Relaxed surfaces of SbSI (Pnma)

Miller indices refer to the conventional cell with roughly a = 8.7 Å, b = 4.1 Å, c = 10.3 Å. A slab's termination, or an adsorbate's site, needn't be the most stable one. Unless it was free, the lattice is the bulk crystal's, which may come from another functional.

A (101) slab (8 I, 8 S and 8 Sb atoms), relaxed in r2SCAN:
24
Lattice="4.1108 0 0 0 13.7292 0 0 0 25.6279" pbc="T T F"
I 3.083 3.585 7.068
I 1.028 10.559 7.321
Sb 3.083 8.308 7.958
S 1.028 0.556 8.07
S 1.028 6.743 8.77
Sb 1.028 2.76 9.194
Sb 3.083 13.272 9.516
S 3.083 9.17 10.242
S 3.083 1.707 10.662
Sb 1.028 7.588 11.098
I 3.083 5.328 11.571
I 1.028 12.387 11.708
I 3.083 9.309 13.92
I 1.028 2.638 14.057
Sb 3.083 0.379 14.53
S 1.028 6.26 14.966
S 1.028 12.526 15.386
Sb 1.028 8.424 16.112
Sb 3.083 5.207 16.434
S 3.083 1.224 16.858
S 3.083 7.41 17.558
Sb 1.028 13.388 17.67
I 3.083 11.137 18.306
I 1.028 4.382 18.56

A (100) slab (8 I, 8 S and 8 Sb atoms), relaxed in r2SCAN:
24
Lattice="4.1108 0 0 0 10.4584 0 0 0 30.319" pbc="T T F"
S 1.028 10.021 7.16
Sb 3.083 1.265 7.629
I 3.083 7.096 8.345
I 1.028 3.385 8.625
Sb 1.028 9.065 9.447
S 3.083 0.383 9.89
S 1.028 5.678 11.591
Sb 3.083 3.952 11.981
I 3.083 8.62 12.8
I 1.028 1.895 13.084
Sb 1.028 6.558 13.898
S 3.083 4.833 14.288
S 1.028 10.062 16.031
Sb 3.083 1.329 16.421
I 3.083 7.124 17.235
I 1.028 3.391 17.52
Sb 1.028 9.181 18.338
S 3.083 0.449 18.728
S 1.028 5.612 20.429
Sb 3.083 3.836 20.872
I 3.083 8.614 21.694
I 1.028 1.866 21.974
Sb 1.028 6.494 22.69
S 3.083 4.792 23.159

A (201) slab (12 I, 12 S and 12 Sb atoms), relaxed in r2SCAN with the first 15 atoms held:
36
Lattice="4.1108 0 0 0 22.7293 0 0 0 27.3445" pbc="T T F"
I 1.028 16.261 11.425
S 1.028 12.191 11.547
I 1.028 3.499 12.019
S 3.083 6.694 11.983
I 3.083 22.711 13.229
S 1.028 19.516 13.265
S 3.083 14.019 13.701
I 3.083 9.949 13.823
Sb 1.028 12.279 14.015
Sb 3.083 18.083 14.3
Sb 1.028 21.232 15.041
Sb 3.083 4.307 15.325
I 1.028 6.637 15.518
S 1.028 2.567 15.64
S 3.083 19.799 16.076
Sb 3.083 0.845 7.227
I 1.028 3.19 7.297
S 1.028 21.823 7.468
I 3.083 9.592 9.132
S 1.028 6.414 9.154
S 3.083 0.923 9.653
I 3.083 19.596 9.71
Sb 1.028 21.845 9.945
Sb 3.083 4.999 10.208
Sb 1.028 8.154 10.908
Sb 3.083 13.936 11.263
I 1.028 16.632 16.076
I 3.083 13.026 17.324
S 1.028 9.758 17.366
S 3.083 4.42 17.793
I 3.083 0.35 18.004
Sb 1.028 2.676 18.083
Sb 3.083 8.314 18.481
Sb 1.028 11.479 19.08
S 3.083 10.099 20.194
I 1.028 6.925 20.284

A (001) slab (4 I, 4 S and 4 Sb atoms), relaxed in r2SCAN:
12
Lattice="4.1108 0 0 0 8.8946 0 0 0 26.2566" pbc="T T F"
I 3.083 4.505 7.334
Sb 1.028 5.41 9.412
S 1.028 3.091 10.225
S 3.083 5.755 11.175
Sb 3.083 3.438 11.973
I 1.028 0.037 12.173
I 1.028 4.485 14.084
Sb 3.083 7.885 14.284
S 3.083 1.308 15.081
S 1.028 7.538 16.031
Sb 1.028 0.963 16.844
I 3.083 0.058 18.922
